Relaxed structures from a DFT study of H2 adsorbed on Si(100)-(2×1), with one H on each dimer atom

They can include metastable forms and reference structures, such as a clean host or a free molecule. Learned potentials proposed many of the starting structures, and made any amorphous part.

A slab (H26Si56), relaxed in r2SCAN+rVV10 with the first 32 atoms held:
82
Lattice="10.8715 0 0 0 10.8715 0 0 0 27" pbc="T T F"
H 0.806 0.806 5.006
H 6.239 0.804 5
H 1.912 1.912 5.006
H 7.35 1.914 5
H 3.524 3.524 5.006
H 8.957 3.522 5
H 4.63 4.63 5.006
H 10.068 4.632 5
H 0.804 6.239 5
H 6.242 6.242 5.006
H 7.348 7.348 5.006
H 1.914 7.35 5
H 3.522 8.957 5
H 8.959 8.959 5.006
H 4.632 10.068 5
H 10.066 10.066 5.006
Si 0 0 5.928
Si 5.436 0 5.928
Si 2.718 2.718 5.928
Si 8.154 2.718 5.928
Si 0 5.436 5.928
Si 5.436 5.436 5.928
Si 2.718 8.154 5.928
Si 8.154 8.154 5.928
Si 4.077 1.359 7.287
Si 9.513 1.359 7.287
Si 1.359 4.077 7.287
Si 6.795 4.077 7.287
Si 4.077 6.795 7.287
Si 9.513 6.795 7.287
Si 1.359 9.513 7.287
Si 6.795 9.513 7.287
Si 8.131 0.024 8.644
Si 5.46 2.695 8.644
Si 10.848 2.741 8.644
Si 8.177 5.412 8.644
Si 2.695 5.459 8.644
Si 0.024 8.131 8.644
Si 5.413 8.177 8.643
Si 2.741 10.849 8.644
Si 1.358 1.359 9.917
Si 4.078 4.077 9.917
Si 6.795 6.794 9.917
Si 9.513 9.514 9.917
Si 6.796 1.361 10.086
Si 9.511 4.075 10.085
Si 1.359 6.794 10.084
Si 4.078 9.513 10.084
Si 10.87 0.002 11.235
Si 2.718 2.718 11.23
Si 5.438 5.435 11.235
Si 8.154 8.154 11.23
Si 5.438 0.001 11.484
Si 8.154 2.718 11.492
Si 10.87 5.435 11.484
Si 2.718 8.154 11.483
Si 9.589 1.281 12.733
Si 4.001 1.436 12.722
Si 1.435 4 12.722
Si 6.719 4.155 12.733
Si 4.153 6.72 12.723
Si 9.435 6.871 12.722
Si 6.873 9.437 12.723
Si 1.283 9.588 12.723
Si 2.214 0.505 13.941
Si 0.514 2.209 13.943
Si 4.921 3.228 13.943
Si 3.221 4.932 13.941
Si 7.645 5.951 13.946
Si 5.941 7.651 13.941
Si 10.367 8.657 13.941
Si 8.663 10.358 13.946
H 2.593 0.129 15.336
H 0.152 2.588 15.341
H 5.283 2.85 15.341
H 2.843 5.308 15.336
H 8.023 5.589 15.343
H 5.563 8.03 15.335
H 10.745 8.278 15.335
H 8.285 10.719 15.343
H 8.521 2.675 15.812
H 7.782 2.751 15.799

A slab (H26Si56), relaxed in r2SCAN+rVV10 with the first 32 atoms held:
82
Lattice="10.8715 0 0 0 10.8715 0 0 0 27" pbc="T T F"
H 0.806 0.806 5.006
H 6.239 0.804 5
H 1.912 1.912 5.006
H 7.35 1.914 5
H 3.524 3.524 5.006
H 8.957 3.522 5
H 4.63 4.63 5.006
H 10.068 4.632 5
H 0.804 6.239 5
H 6.242 6.242 5.006
H 7.348 7.348 5.006
H 1.914 7.35 5
H 3.522 8.957 5
H 8.959 8.959 5.006
H 4.632 10.068 5
H 10.066 10.066 5.006
Si 0 0 5.928
Si 5.436 0 5.928
Si 2.718 2.718 5.928
Si 8.154 2.718 5.928
Si 0 5.436 5.928
Si 5.436 5.436 5.928
Si 2.718 8.154 5.928
Si 8.154 8.154 5.928
Si 4.077 1.359 7.287
Si 9.513 1.359 7.287
Si 1.359 4.077 7.287
Si 6.795 4.077 7.287
Si 4.077 6.795 7.287
Si 9.513 6.795 7.287
Si 1.359 9.513 7.287
Si 6.795 9.513 7.287
Si 8.131 0.024 8.644
Si 5.459 2.695 8.643
Si 10.849 2.741 8.644
Si 8.177 5.413 8.643
Si 2.695 5.46 8.644
Si 0.024 8.131 8.644
Si 5.412 8.177 8.644
Si 2.741 10.848 8.644
Si 1.359 1.358 9.917
Si 4.077 4.078 9.917
Si 6.794 6.795 9.917
Si 9.514 9.513 9.917
Si 6.794 1.359 10.084
Si 9.513 4.078 10.084
Si 1.361 6.796 10.085
Si 4.076 9.511 10.085
Si 0.001 -0.001 11.235
Si 2.718 2.718 11.231
Si 5.435 5.437 11.235
Si 8.154 8.154 11.231
Si 5.435 -0.001 11.484
Si 8.154 2.718 11.483
Si 0.001 5.437 11.484
Si 2.718 8.154 11.491
Si 9.589 1.283 12.723
Si 3.999 1.435 12.723
Si 1.437 4.001 12.723
Si 6.719 4.152 12.723
Si 4.154 6.718 12.733
Si 9.437 6.872 12.723
Si 6.872 9.436 12.723
Si 1.283 9.59 12.732
Si 2.209 0.514 13.945
Si 0.505 2.214 13.941
Si 4.931 3.222 13.942
Si 3.228 4.922 13.945
Si 7.651 5.94 13.941
Si 5.951 7.644 13.944
Si 10.359 8.663 13.944
Si 8.658 10.367 13.942
H 2.586 0.151 15.342
H 0.127 2.593 15.335
H 5.309 2.843 15.336
H 2.849 5.284 15.342
H 8.029 5.563 15.336
H 5.588 8.022 15.341
H 10.724 8.285 15.341
H 8.28 10.744 15.336
H 3.056 7.968 15.886
H 2.417 8.341 15.952

A slab (H26Si56), relaxed in r2SCAN+rVV10 with the first 32 atoms held:
82
Lattice="10.8715 0 0 0 10.8715 0 0 0 27" pbc="T T F"
H 0.806 0.806 5.006
H 6.239 0.804 5
H 1.912 1.912 5.006
H 7.35 1.914 5
H 3.524 3.524 5.006
H 8.957 3.522 5
H 4.63 4.63 5.006
H 10.068 4.632 5
H 0.804 6.239 5
H 6.242 6.242 5.006
H 7.348 7.348 5.006
H 1.914 7.35 5
H 3.522 8.957 5
H 8.959 8.959 5.006
H 4.632 10.068 5
H 10.066 10.066 5.006
Si 0 0 5.928
Si 5.436 0 5.928
Si 2.718 2.718 5.928
Si 8.154 2.718 5.928
Si 0 5.436 5.928
Si 5.436 5.436 5.928
Si 2.718 8.154 5.928
Si 8.154 8.154 5.928
Si 4.077 1.359 7.287
Si 9.513 1.359 7.287
Si 1.359 4.077 7.287
Si 6.795 4.077 7.287
Si 4.077 6.795 7.287
Si 9.513 6.795 7.287
Si 1.359 9.513 7.287
Si 6.795 9.513 7.287
Si 8.13 0.024 8.643
Si 5.459 2.695 8.644
Si 10.848 2.741 8.643
Si 8.177 5.413 8.644
Si 2.695 5.459 8.644
Si 0.024 8.13 8.643
Si 5.413 8.177 8.644
Si 2.741 10.848 8.643
Si 1.359 1.359 9.916
Si 4.078 4.078 9.918
Si 6.794 6.794 9.918
Si 9.513 9.513 9.916
Si 6.795 1.36 10.085
Si 9.512 4.077 10.085
Si 1.36 6.795 10.085
Si 4.077 9.512 10.085
Si 0 0 11.232
Si 2.717 2.718 11.23
Si 5.436 5.436 11.236
Si 8.154 8.154 11.23
Si 5.436 0 11.485
Si 8.153 2.719 11.487
Si 0 5.436 11.484
Si 2.719 8.153 11.487
Si 9.59 1.282 12.725
Si 3.999 1.436 12.723
Si 1.436 4 12.723
Si 6.718 4.154 12.729
Si 4.154 6.718 12.729
Si 9.436 6.872 12.723
Si 6.873 9.436 12.723
Si 1.282 9.59 12.725
Si 2.211 0.508 13.943
Si 0.508 2.211 13.943
Si 4.926 3.224 13.945
Si 3.223 4.928 13.946
Si 7.649 5.945 13.946
Si 5.946 7.648 13.944
Si 10.364 8.661 13.943
Si 8.661 10.364 13.943
H 2.59 0.131 15.337
H 0.131 2.59 15.337
H 5.302 2.836 15.337
H 2.834 5.303 15.337
H 8.037 5.569 15.337
H 5.569 8.037 15.336
H 10.741 8.282 15.337
H 8.283 10.741 15.337
H 5.413 5.073 16.97
H 5.45 5.815 16.977
